Relaxed structures from a DFT study of the intrinsic stacking fault on (111) in a random zinc-blende Ga0.25Al0.75As alloy

They can include metastable forms and reference structures, such as a clean host or a free molecule. Learned potentials proposed many of the starting structures, and made any amorphous part.

The alloy (54 Al, 72 As and 18 Ga atoms), relaxed in r2SCAN:
144
Lattice="12.0427 -6.9528 0 0 13.9057 0 2.0071 1.1588 19.6922" pbc="T T T"
Al 8.034 -2.313 0.405
Ga 12.042 -2.315 0.406
Al 2.007 1.16 0.4
Al 6.024 1.16 0.404
Ga 10.039 1.157 0.403
Al 4.011 4.638 0.404
Al 8.029 4.636 0.402
Al 12.042 4.633 0.399
Ga 2.006 8.112 0.403
Al 6.021 8.114 0.404
Al 10.038 8.11 0.401
Al 4.02 11.589 0.402
As 8.028 -2.322 2.861
As 12.043 -2.322 2.863
As 2.004 1.159 2.858
As 6.018 1.163 2.861
As 10.034 1.16 2.862
As 4.014 4.634 2.861
As 8.026 4.631 2.86
As 12.044 4.633 2.859
As 2.008 8.113 2.863
As 6.022 8.112 2.861
As 10.034 8.113 2.859
As 4.01 11.586 2.86
Al 12.04 -4.642 3.685
Ga 6.022 -1.158 3.684
Ga 10.034 -1.159 3.681
Al 4.008 2.317 3.686
Al 8.027 2.314 3.688
Al 12.042 2.316 3.684
Al 2.008 5.794 3.683
Al 6.02 5.794 3.686
Ga 10.035 5.795 3.686
Al 4.017 9.27 3.686
Al 8.029 9.266 3.691
Al 2.005 12.751 3.687
As 12.043 -4.637 6.153
As 6.022 -1.159 6.154
As 10.038 -1.159 6.153
As 4.012 2.317 6.153
As 8.028 2.318 6.154
As 12.044 2.317 6.151
As 2.008 5.792 6.151
As 6.019 5.793 6.153
As 10.034 5.793 6.155
As 4.015 9.271 6.152
As 8.029 9.267 6.155
As 2.009 12.75 6.153
Al 8.03 -2.318 6.973
Al 12.045 -2.32 6.977
Ga 2.007 1.162 6.988
Al 6.019 1.158 6.977
Al 10.036 1.159 6.977
Ga 4.014 4.631 6.985
Al 8.023 4.636 6.977
Al 12.045 4.638 6.975
Al 2.01 8.11 6.977
Al 6.02 8.107 6.981
Ga 10.039 8.11 6.983
Al 4.016 11.59 6.975
As 8.027 -2.316 9.443
As 12.041 -2.315 9.445
As 6.022 1.158 9.446
As 10.035 1.161 9.446
As 8.028 4.635 9.445
As 12.043 4.637 9.442
As 2.008 8.112 9.444
As 6.02 8.109 9.447
As 4.018 11.585 9.444
As 2.008 1.159 9.453
As 4.015 4.633 9.451
As 10.037 8.113 9.451
Al 12.046 -4.63 10.263
Ga 6.02 -1.157 10.272
Al 10.033 -1.156 10.264
Ga 4.017 2.316 10.269
Al 8.026 2.318 10.267
Al 12.045 2.32 10.262
Al 2.007 5.794 10.263
Ga 6.021 5.792 10.272
Al 10.035 5.795 10.263
Al 4.014 9.267 10.265
Al 8.025 9.271 10.262
Al 2.012 12.743 10.261
As 12.043 -4.636 12.722
As 6.022 -1.158 12.73
As 10.038 -1.156 12.723
As 4.015 2.315 12.727
As 8.03 2.32 12.724
As 12.043 2.318 12.721
As 2.006 5.795 12.721
As 6.023 5.795 12.728
As 10.036 5.797 12.722
As 4.015 9.272 12.722
As 8.03 9.273 12.722
As 2.007 12.746 12.719
Al 10.038 -3.474 13.542
Al 4.009 -0.005 13.54
Al 8.031 0.002 13.542
Al 12.045 0.002 13.544
Ga 2.009 3.476 13.541
Al 6.02 3.477 13.542
Al 10.039 3.481 13.542
Ga 4.012 6.953 13.54
Al 8.03 6.958 13.541
Al 12.046 6.951 13.541
Ga 2.008 10.429 13.544
Al 6.02 10.429 13.543
As 10.033 -3.477 16.001
As 4.015 0 15.998
As 8.027 0.001 16.001
As 12.041 -0.002 16.001
As 2.005 3.475 16
As 6.021 3.476 16
As 10.034 3.477 15.999
As 4.012 6.951 16.001
As 8.025 6.954 16
As 12.038 6.952 15.999
As 2.005 10.427 16.002
As 6.02 10.431 16
Al 8.026 -2.316 16.82
Al 12.041 -2.32 16.818
Ga 2.006 1.154 16.815
Al 6.02 1.159 16.821
Al 10.038 1.161 16.819
Al 4.013 4.633 16.815
Al 8.028 4.637 16.82
Ga 12.045 4.635 16.819
Al 2.006 8.108 16.815
Al 6.017 8.114 16.818
Al 10.034 8.111 16.82
Ga 4.009 11.589 16.82
As 8.034 -2.315 19.278
As 12.044 -2.318 19.278
As 2.009 1.158 19.276
As 6.024 1.16 19.277
As 10.037 1.16 19.276
As 4.015 4.636 19.275
As 8.028 4.637 19.279
As 12.044 4.636 19.278
As 2.009 8.112 19.274
As 6.023 8.112 19.276
As 10.036 8.113 19.277
As 4.016 11.59 19.28

The alloy (54 Al, 72 As and 18 Ga atoms), relaxed in r2SCAN:
144
Lattice="12.0427 -6.9528 0 0 13.9057 0 -2.0071 1.1588 19.6934" pbc="T T T"
Al 4.018 -2.317 0.402
Al 8.032 -2.312 0.404
Al 2.004 1.16 0.403
Al 6.022 1.16 0.404
Ga 10.037 1.157 0.402
Ga -0.003 4.639 0.406
Al 4.009 4.638 0.405
Al 8.026 4.635 0.402
Ga 2.004 8.112 0.402
Al 6.018 8.114 0.404
Al 10.035 8.109 0.402
Al -0.003 11.586 0.398
As 10.036 -5.794 2.86
As 8.031 -2.323 2.86
As 2.005 1.16 2.862
As 6.02 1.162 2.861
As 10.037 1.16 2.861
As 0.001 4.632 2.863
As 4.014 4.634 2.862
As 8.027 4.631 2.86
As 2.01 8.115 2.862
As 6.023 8.111 2.861
As 0.003 11.587 2.857
As 4.013 11.587 2.86
Al 2.007 -1.157 3.688
Ga 6.025 -1.159 3.685
Ga 10.037 -1.159 3.682
Al -0.004 2.315 3.688
Al 4.012 2.316 3.689
Al 8.029 2.314 3.687
Al 2.006 5.796 3.683
Al 6.022 5.796 3.687
Ga 10.036 5.793 3.686
Al 0.001 9.27 3.683
Al 4.02 9.27 3.687
Al 8.029 9.265 3.69
As 0.003 9.272 6.15
As 2.009 -1.157 6.153
As 6.024 -1.159 6.153
As 10.037 -1.159 6.152
As -0.002 2.317 6.155
As 4.012 2.318 6.154
As 8.031 2.318 6.152
As 2.004 5.794 6.151
As 6.017 5.794 6.153
As 10.037 5.794 6.154
As 4.015 9.268 6.153
As 8.029 9.267 6.154
Ga 10.036 -5.794 6.985
Al 4.016 -2.318 6.976
Al 8.032 -2.322 6.975
Al 2.004 1.159 6.982
Al 6.022 1.16 6.976
Al 10.04 1.159 6.975
Ga -0.001 4.633 6.983
Al 4.008 4.637 6.98
Al 8.027 4.639 6.975
Al 2.007 8.107 6.98
Ga 6.023 8.11 6.987
Al 0.005 11.59 6.975
As 4.013 -2.316 9.443
As 8.028 -2.315 9.442
As 2.007 1.158 9.449
As 6.02 1.161 9.444
As 10.037 1.158 9.442
As 0 4.633 9.449
As 4.012 4.635 9.446
As 8.029 4.637 9.441
As 2.006 8.109 9.446
As 0.003 11.585 9.443
As 10.037 -5.795 9.451
As 6.022 8.114 9.453
Al 8.032 -4.63 10.262
Ga 2.005 -1.158 10.271
Al 6.019 -1.156 10.263
Al 10.035 -1.159 10.263
Ga 0.001 2.316 10.27
Al 4.012 2.319 10.268
Al 8.03 2.319 10.26
Ga 2.005 5.792 10.271
Al 6.02 5.794 10.262
Al 10.04 5.79 10.261
Al 0 9.267 10.263
Al 4.01 9.271 10.264
As 8.028 -4.636 12.721
As 2.006 -1.158 12.73
As 6.022 -1.157 12.721
As 10.033 -1.159 12.721
As -0.001 2.315 12.729
As 4.015 2.32 12.725
As 8.028 2.318 12.72
As 2.007 5.794 12.728
As 6.02 5.797 12.722
As 10.034 5.794 12.719
As 0 9.271 12.721
As 4.015 9.273 12.723
Al 6.023 -3.474 13.542
Ga 10.036 -3.476 13.542
Al 4.016 0.002 13.541
Al 8.03 0.002 13.543
Al 2.005 3.477 13.543
Al 6.025 3.481 13.541
Ga 10.036 3.476 13.543
Ga -0.004 6.953 13.54
Al 4.015 6.957 13.542
Al 8.031 6.951 13.541
Al 2.005 10.428 13.543
Al -0.006 13.9 13.541
As 6.022 -3.477 16.001
As 10.037 -3.478 16.001
As 0.004 0 16
As 4.016 0.001 16
As 8.03 -0.002 16
As 2.009 3.475 16.002
As 6.022 3.477 15.998
As 10.037 3.474 16.001
As 0.001 6.951 16.001
As 4.014 6.954 16.001
As 8.027 6.953 15.999
As 2.009 10.431 16
Al 4.015 -2.315 16.82
Al 8.029 -2.319 16.819
Al 2.009 1.158 16.822
Al 6.026 1.161 16.818
Al 10.036 1.156 16.814
Al 0.001 4.633 16.817
Al 4.017 4.637 16.82
Ga 8.033 4.635 16.818
Al 2.005 8.114 16.818
Al 6.022 8.111 16.821
Ga 10.036 8.106 16.817
Ga -0.003 11.588 16.82
As 10.034 -5.795 19.278
As 4.017 -2.315 19.278
As 8.027 -2.319 19.278
As 2.006 1.161 19.278
As 6.02 1.16 19.275
As 10.035 1.159 19.274
As -0.002 4.636 19.277
As 4.01 4.637 19.279
As 8.026 4.636 19.277
As 2.006 8.112 19.276
As 6.018 8.112 19.278
As 0 11.59 19.28

The alloy (54 Al, 72 As and 18 Ga atoms), relaxed in r2SCAN:
144
Lattice="12.0427 -6.9528 0 0 13.9057 0 0 -2.3176 19.692" pbc="T T T"
Al 10.036 -5.798 0.402
Al 4.018 -2.319 0.402
Al 8.032 -2.315 0.405
Ga 12.041 -2.317 0.406
Al 2.005 1.158 0.4
Al 6.022 1.157 0.405
Ga 10.038 1.155 0.403
Al 4.01 4.635 0.405
Al 8.028 4.634 0.402
Al 12.04 4.631 0.398
Ga 2.005 8.11 0.402
Al 6.019 8.112 0.404
As 10.035 -5.793 2.86
As 4.01 -2.317 2.86
As 8.029 -2.321 2.862
As 2.006 1.16 2.858
As 6.02 1.164 2.861
As 10.035 1.162 2.862
As 0.001 4.632 2.863
As 4.016 4.635 2.862
As 8.027 4.633 2.86
As 2.008 8.115 2.862
As 6.022 8.113 2.862
As 0.002 11.587 2.857
Al 8.029 -4.638 3.69
Al 2.003 -1.154 3.685
Ga 6.022 -1.157 3.685
Ga 10.035 -1.157 3.68
Al 0 2.313 3.686
Al 4.01 2.315 3.687
Al 8.028 2.317 3.688
Al 2.007 5.797 3.683
Al 6.024 5.795 3.687
Ga 10.036 5.791 3.686
Al 0 9.272 3.684
Al 4.017 9.272 3.685
As 8.03 -4.637 6.155
As 2.005 -1.158 6.152
As 6.019 -1.157 6.155
As 10.037 -1.157 6.152
As 0.002 2.316 6.153
As 4.011 2.316 6.153
As 8.027 2.316 6.154
As 2.009 5.797 6.151
As 6.022 5.793 6.154
As 10.036 5.794 6.155
As 0.002 9.271 6.152
As 4.015 9.269 6.153
Al 10.039 -5.794 6.979
Al 4.011 -2.319 6.977
Al 8.029 -2.316 6.973
Ga 2.008 1.155 6.987
Al 6.017 1.161 6.978
Al 10.037 1.164 6.976
Al 0.004 4.635 6.973
Al 4.013 4.631 6.978
Ga 8.032 4.634 6.982
Al 2.009 8.115 6.978
Al 6.022 8.111 6.98
Ga 0 11.59 6.983
As 10.035 -5.793 9.446
As 4.015 -2.319 9.445
As 8.027 -2.315 9.443
As 6.02 1.157 9.446
As 10.036 1.16 9.443
As 0 4.635 9.442
As 4.012 4.632 9.446
As 2.01 8.108 9.446
As 6.02 8.112 9.446
As 2.008 1.157 9.452
As 8.03 4.637 9.451
As 0.001 11.588 9.45
Al 8.026 -4.633 10.264
Ga 2.009 -1.162 10.268
Al 6.019 -1.159 10.267
Al 10.037 -1.158 10.262
Al 0 2.318 10.263
Ga 4.013 2.315 10.272
Al 8.027 2.318 10.262
Al 2.006 5.789 10.264
Al 6.017 5.793 10.263
Al 10.039 5.798 10.263
Al 0.004 9.267 10.262
Ga 4.012 9.272 10.272
As 8.03 -4.634 12.722
As 12.041 -4.635 12.721
As 2.007 -1.163 12.727
As 6.023 -1.158 12.725
As 10.035 -1.16 12.721
As 4.016 2.317 12.728
As 8.028 2.32 12.722
As 2.007 5.793 12.722
As 6.022 5.795 12.722
As 10.035 5.792 12.722
As -0.001 9.269 12.719
As 4.014 9.27 12.73
Al 6.023 -3.475 13.542
Al 10.037 -3.475 13.544
Ga 0.001 -0.001 13.541
Al 4.012 0 13.541
Al 8.032 0.004 13.542
Ga 2.004 3.476 13.54
Al 6.022 3.48 13.542
Al 10.039 3.473 13.541
Ga 0 6.952 13.543
Al 4.013 6.951 13.543
Al 8.03 6.955 13.542
Al 2.002 10.423 13.54
As 6.022 -3.472 16.001
As 10.035 -3.475 16.001
As 0 0.002 15.999
As 4.015 0.002 16
As 8.028 0.003 15.999
As 2.007 3.478 16.001
As 6.02 3.48 16.001
As 10.033 3.479 15.999
As 0 6.953 16.001
As 4.015 6.957 16
As 8.027 6.955 16
As 2.009 10.432 15.998
Al 10.035 -5.794 16.818
Al 4.014 -2.316 16.821
Al 8.032 -2.313 16.819
Al 2.007 1.159 16.815
Al 6.022 1.163 16.82
Ga 10.039 1.161 16.818
Al 0 4.634 16.815
Al 4.011 4.64 16.818
Al 8.028 4.637 16.821
Ga 2.003 8.114 16.819
Al 6.02 8.116 16.82
Ga 0 11.585 16.815
As 10.035 -5.798 19.278
As 4.015 -2.319 19.277
As 8.028 -2.319 19.277
As 2.007 1.157 19.275
As 6.019 1.158 19.279
As 10.035 1.156 19.278
As 0.001 4.633 19.274
As 4.014 4.633 19.276
As 8.027 4.634 19.277
As 2.008 8.111 19.279
As 6.025 8.111 19.278
As 0 11.585 19.276

The alloy (54 Al, 72 As and 18 Ga atoms), relaxed in r2SCAN:
144
Lattice="12.0427 -6.9528 0 0 13.9057 0 -2.0071 1.1588 19.692" pbc="T T T"
Al 4.02 -2.318 0.405
Al 8.034 -2.314 0.407
Al 2.007 1.158 0.402
Al 6.024 1.158 0.406
Ga 10.039 1.155 0.406
Ga 0 4.637 0.408
Al 4.012 4.637 0.407
Al 8.029 4.634 0.404
Ga 2.006 8.11 0.405
Al 6.021 8.113 0.406
Al 10.038 8.108 0.403
Al -0.001 11.585 0.401
As 10.034 -5.792 2.862
As 8.027 -2.32 2.865
As 2.005 1.16 2.86
As 6.018 1.163 2.864
As 10.033 1.162 2.865
As -0.001 4.633 2.866
As 4.014 4.636 2.864
As 8.026 4.633 2.863
As 2.007 8.115 2.865
As 6.02 8.113 2.864
As -0.001 11.587 2.861
As 4.01 11.589 2.863
Al 2.003 -1.155 3.683
Ga 6.022 -1.157 3.682
Ga 10.033 -1.157 3.678
Al -0.001 2.314 3.68
Al 4.009 2.318 3.683
Al 8.026 2.316 3.683
Al 2.006 5.795 3.678
Al 6.023 5.797 3.683
Ga 10.034 5.795 3.683
Al -0.001 9.271 3.679
Al 4.016 9.273 3.682
Al 8.027 9.267 3.686
As 8.03 -4.633 6.141
As 6.02 -1.159 6.143
As 10.037 -1.161 6.14
As 0 2.319 6.137
As 4.016 2.318 6.14
As 8.029 2.317 6.14
As 2.009 5.795 6.137
As 6.021 5.793 6.14
As 10.039 5.792 6.141
As 0.002 9.268 6.138
As 4.012 9.269 6.14
As 2.008 12.745 6.139
Al 10.039 -3.479 6.966
Ga 0.003 0.004 6.963
Al 4.008 0.001 6.964
Al 8.029 -0.001 6.961
Ga 2.005 3.476 6.965
Al 6.022 3.477 6.967
Al 10.038 3.472 6.964
Al 0.003 6.949 6.963
Al 4.014 6.951 6.967
Ga 8.032 6.953 6.962
Al 2.005 10.431 6.966
Al 6.019 10.426 6.964
As 10.037 -3.477 9.432
As 0 0.002 9.432
As 4.014 0 9.432
As 8.03 -0.002 9.43
As 2.008 3.477 9.434
As 6.021 3.475 9.432
As 10.038 3.475 9.43
As 0 6.954 9.431
As 4.012 6.953 9.433
As 8.028 6.953 9.432
As 2.005 10.43 9.433
As 6.022 10.427 9.432
Al 8.033 -4.636 10.256
Ga 2.006 -1.156 10.261
Al 6.021 -1.161 10.256
Al 10.042 -1.162 10.257
Ga 0.001 2.32 10.26
Al 4.014 2.316 10.258
Al 8.032 2.317 10.256
Ga 2.002 5.793 10.262
Al 6.019 5.793 10.255
Al 10.035 5.791 10.252
Al 0 9.271 10.258
Al 4.012 9.272 10.259
As 8.03 -4.637 12.725
As 2.006 -1.157 12.729
As 6.023 -1.157 12.723
As 10.036 -1.16 12.725
As -0.001 2.315 12.728
As 4.014 2.321 12.724
As 8.03 2.317 12.724
As 2.006 5.796 12.729
As 6.021 5.797 12.723
As 10.034 5.79 12.72
As -0.002 9.27 12.725
As 4.015 9.274 12.725
Al 6.024 -3.474 13.543
Ga 10.037 -3.477 13.549
Al 4.016 0.002 13.541
Al 8.031 0.001 13.544
Al 2.004 3.478 13.542
Al 6.025 3.48 13.542
Al 8.032 6.95 13.543
Ga -0.004 6.952 13.548
Al 4.014 6.957 13.542
Al 2.004 10.429 13.543
Al -0.007 13.9 13.54
Ga 10.036 3.475 13.552
As 6.02 -3.476 16.002
As 10.035 -3.477 16.006
As 0.001 0.001 15.999
As 4.015 0.002 16
As 8.028 -0.001 16.001
As 2.007 3.477 16.001
As 6.02 3.478 16
As 10.035 3.475 16.008
As -0.001 6.953 16.006
As 4.012 6.955 16.001
As 8.025 6.953 16.001
As 2.007 10.433 16.001
Al 4.013 -2.314 16.821
Al 8.027 -2.318 16.821
Al 2.007 1.159 16.821
Al 6.024 1.162 16.82
Al 10.034 1.156 16.818
Al 0 4.634 16.819
Al 4.015 4.638 16.821
Ga 8.03 4.636 16.822
Al 2.004 8.116 16.819
Al 6.02 8.112 16.822
Ga 10.035 8.106 16.818
Ga -0.003 11.59 16.823
As 4.02 -2.317 19.279
As 8.03 -2.32 19.28
As 2.01 1.158 19.277
As 6.022 1.158 19.278
As 10.037 1.157 19.276
As 0.002 4.634 19.277
As 4.014 4.635 19.28
As 8.029 4.634 19.28
As 2.009 8.11 19.277
As 6.022 8.111 19.279
As 10.037 8.109 19.278
As 0.003 11.588 19.282

The alloy (54 Al, 72 As and 18 Ga atoms), relaxed in r2SCAN:
144
Lattice="12.0427 -6.9528 0 0 13.9057 0 0 -2.3176 19.6922" pbc="T T T"
Al 10.037 -5.795 0.403
Al 4.019 -2.316 0.404
Al 8.032 -2.312 0.408
Ga 12.041 -2.314 0.409
Al 2.006 1.16 0.401
Al 6.023 1.161 0.406
Ga 10.038 1.157 0.406
Al 4.01 4.639 0.407
Al 8.027 4.636 0.404
Al 12.041 4.634 0.401
Ga 2.005 8.112 0.405
Al 6.02 8.115 0.406
As 10.035 -5.795 2.862
As 4.012 -2.32 2.863
As 8.029 -2.323 2.865
As 2.006 1.157 2.86
As 6.02 1.16 2.864
As 10.035 1.159 2.865
As 0 4.63 2.866
As 4.016 4.633 2.864
As 8.028 4.63 2.863
As 2.009 8.112 2.865
As 6.022 8.11 2.864
As 0.001 11.584 2.86
Al 8.029 -4.641 3.686
Al 2.005 -1.157 3.681
Ga 6.023 -1.159 3.682
Ga 10.034 -1.159 3.678
Al 0.001 2.311 3.681
Al 4.01 2.316 3.682
Al 8.028 2.313 3.684
Al 2.007 5.793 3.678
Al 6.024 5.794 3.683
Ga 10.036 5.793 3.682
Al 0 9.268 3.68
Al 4.017 9.27 3.681
As 8.028 -4.632 6.142
As 12.041 -4.632 6.138
As 2.008 -1.159 6.138
As 6.019 -1.158 6.142
As 10.035 -1.159 6.14
As 4.017 2.318 6.139
As 8.028 2.319 6.141
As 2.008 5.796 6.137
As 6.02 5.794 6.14
As 10.037 5.793 6.141
As 0.002 9.27 6.138
As 4.012 9.27 6.139
Al 6.017 -3.478 6.964
Al 10.036 -3.477 6.967
Ga 0.002 0.002 6.962
Al 4.008 0.004 6.964
Al 8.028 0 6.961
Ga 2.009 3.474 6.964
Al 6.02 3.478 6.967
Al 10.037 3.474 6.965
Al 0 6.951 6.962
Al 4.015 6.955 6.967
Ga 8.03 6.954 6.962
Al 2.007 10.432 6.964
As 6.02 -3.475 9.432
As 10.037 -3.476 9.432
As 0.001 -0.002 9.432
As 4.014 0 9.432
As 8.027 -0.002 9.43
As 2.008 3.479 9.433
As 6.019 3.476 9.433
As 10.036 3.475 9.431
As 0 6.952 9.429
As 4.013 6.956 9.433
As 8.03 6.951 9.433
As 2.007 10.431 9.431
Al 8.028 -4.636 10.254
Ga 2.008 -1.156 10.262
Al 6.019 -1.158 10.26
Al 10.038 -1.158 10.257
Al 0.005 2.314 10.253
Ga 4.009 2.317 10.262
Al 8.027 2.316 10.257
Al 2.007 5.797 10.255
Al 6.019 5.796 10.256
Al 10.039 5.792 10.254
Al 0.001 9.268 10.256
Ga 4.013 9.274 10.264
As 8.031 -4.635 12.723
As 2.005 -1.161 12.729
As 6.022 -1.156 12.726
As 10.037 -1.159 12.725
As 0.001 2.315 12.722
As 4.013 2.32 12.729
As 8.028 2.319 12.724
As 12.041 2.312 12.722
As 2.005 5.792 12.724
As 6.023 5.797 12.724
As 10.038 5.793 12.723
As 4.014 9.271 12.731
Al 6.024 -3.475 13.541
Al 10.039 -3.477 13.543
Ga 0.002 -0.001 13.549
Al 4.011 0.001 13.542
Al 8.032 0.003 13.543
Ga 2.003 3.475 13.547
Al 6.021 3.481 13.541
Al 10.039 3.473 13.543
Al 4.012 6.952 13.543
Al 8.032 6.954 13.543
Al 2.001 10.423 13.54
Ga 0.001 6.95 13.553
As 6.023 -3.475 16.001
As 10.036 -3.479 16
As -0.001 -0.002 16.006
As 4.015 -0.001 16.001
As 8.028 0 16.001
As 2.007 3.475 16.006
As 6.02 3.477 16.001
As 10.033 3.476 16.001
As 0 6.95 16.008
As 4.015 6.955 16
As 8.028 6.952 16.002
As 2.009 10.429 15.999
Al 10.035 -5.795 16.821
Al 4.015 -2.318 16.821
Al 8.032 -2.316 16.821
Al 12.041 -2.321 16.818
Al 2.008 1.157 16.818
Al 6.022 1.161 16.821
Ga 10.038 1.159 16.822
Al 4.012 4.639 16.819
Al 8.027 4.635 16.822
Ga 2.005 8.113 16.822
Al 6.021 8.114 16.821
Ga 0 11.582 16.818
As 10.035 -5.793 19.28
As 4.015 -2.315 19.277
As 8.028 -2.316 19.278
As 2.007 1.161 19.277
As 6.019 1.162 19.28
As 10.035 1.16 19.28
As 0 4.636 19.277
As 4.015 4.637 19.277
As 8.027 4.637 19.279
As 2.008 8.115 19.282
As 6.025 8.115 19.279
As 0 11.588 19.278

The alloy (54 Al, 72 As and 18 Ga atoms), relaxed in r2SCAN:
144
Lattice="12.0427 -6.9528 0 0 13.9057 0 2.0071 1.1588 19.6922" pbc="T T T"
Al 8.031 -2.314 0.407
Ga 12.04 -2.316 0.408
Al 2.005 1.158 0.402
Al 6.021 1.158 0.406
Ga 10.037 1.155 0.406
Al 4.009 4.637 0.406
Al 8.026 4.634 0.404
Al 12.039 4.632 0.401
Ga 2.004 8.11 0.405
Al 6.019 8.113 0.406
Al 10.035 8.108 0.404
Al 4.017 11.588 0.404
As 8.031 -2.32 2.865
As 12.044 -2.319 2.866
As 2.008 1.16 2.86
As 6.022 1.163 2.864
As 10.037 1.162 2.865
As 4.017 4.636 2.864
As 8.03 4.633 2.863
As 12.046 4.635 2.861
As 2.01 8.115 2.865
As 6.024 8.114 2.863
As 10.037 8.113 2.863
As 4.013 11.589 2.863
Al 12.044 -4.639 3.681
Ga 6.024 -1.157 3.681
Ga 10.036 -1.157 3.678
Al 4.011 2.318 3.682
Al 8.029 2.316 3.684
Al 12.044 2.318 3.679
Al 2.009 5.795 3.678
Al 6.026 5.797 3.682
Ga 10.037 5.795 3.683
Al 4.018 9.272 3.681
Al 8.03 9.267 3.686
Al 2.006 12.751 3.682
As 12.04 -4.632 6.138
As 6.018 -1.16 6.142
As 10.034 -1.16 6.141
As 4.016 2.317 6.138
As 8.026 2.317 6.14
As 12.042 2.315 6.138
As 2.007 5.795 6.138
As 6.02 5.792 6.139
As 10.035 5.791 6.141
As 4.011 9.268 6.139
As 8.027 9.271 6.142
As 2.008 12.746 6.139
Al 10.035 -3.478 6.967
Al 4.012 0.003 6.963
Al 8.025 -0.001 6.961
Al 12.042 -0.003 6.964
Ga 2.009 3.473 6.964
Al 6.019 3.479 6.966
Al 10.035 3.472 6.965
Al 4.017 6.951 6.966
Ga 8.028 6.952 6.964
Ga 12.042 6.956 6.961
Al 2.004 10.429 6.964
Al 6.018 10.428 6.964
As 10.036 -3.477 9.432
As 4.015 0.002 9.431
As 8.028 0.001 9.43
As 12.043 -0.002 9.431
As 2.008 3.475 9.433
As 6.021 3.477 9.433
As 10.034 3.473 9.432
As 4.016 6.955 9.432
As 8.027 6.953 9.433
As 12.043 6.952 9.431
As 2.008 10.428 9.43
As 6.019 10.432 9.432
Al 12.045 -4.637 10.254
Ga 6.02 -1.155 10.263
Al 10.035 -1.16 10.257
Ga 4.014 2.32 10.263
Al 8.025 2.317 10.26
Al 12.045 2.317 10.256
Al 2.014 5.792 10.254
Ga 6.019 5.794 10.263
Al 10.035 5.792 10.252
Al 4.014 9.271 10.258
Al 8.026 9.274 10.256
Al 2.009 12.745 10.253
As 12.045 -4.637 12.723
As 6.021 -1.157 12.731
As 10.038 -1.157 12.724
As 4.013 2.316 12.73
As 8.03 2.32 12.726
As 12.045 2.317 12.725
As 2.008 5.792 12.723
As 6.021 5.797 12.729
As 10.035 5.797 12.722
As 4.013 9.27 12.725
As 8.029 9.273 12.724
As 2.005 12.742 12.72
Al 10.039 -3.475 13.543
Al 4.008 -0.005 13.54
Al 8.031 0.002 13.542
Al 12.047 0 13.544
Ga 2.009 3.476 13.549
Al 6.019 3.478 13.542
Al 10.04 3.481 13.542
Al 12.046 6.95 13.542
Ga 4.011 6.952 13.547
Al 8.029 6.957 13.542
Al 6.019 10.429 13.544
Ga 2.008 10.428 13.552
As 10.036 -3.476 16.002
As 4.017 0.001 15.999
As 8.03 0.002 16.002
As 12.044 -0.001 16.001
As 2.007 3.476 16.006
As 6.023 3.477 16.001
As 10.036 3.478 16
As 4.015 6.953 16.005
As 8.028 6.955 16.001
As 12.04 6.953 16
As 2.008 10.428 16.008
As 6.023 10.432 16.001
Al 8.029 -2.314 16.821
Al 12.042 -2.318 16.821
Ga 2.007 1.153 16.818
Al 6.022 1.16 16.821
Al 10.04 1.162 16.82
Al 4.015 4.634 16.819
Al 8.03 4.638 16.821
Ga 12.045 4.637 16.822
Al 2.006 8.109 16.818
Al 6.019 8.116 16.819
Al 10.035 8.112 16.822
Ga 4.012 11.59 16.822
As 8.031 -2.317 19.28
As 12.04 -2.32 19.28
As 2.005 1.156 19.278
As 6.021 1.159 19.278
As 10.034 1.158 19.278
As 4.012 4.635 19.277
As 8.024 4.636 19.28
As 12.04 4.634 19.28
As 2.006 8.11 19.276
As 6.02 8.111 19.277
As 10.033 8.111 19.279
As 4.013 11.588 19.282
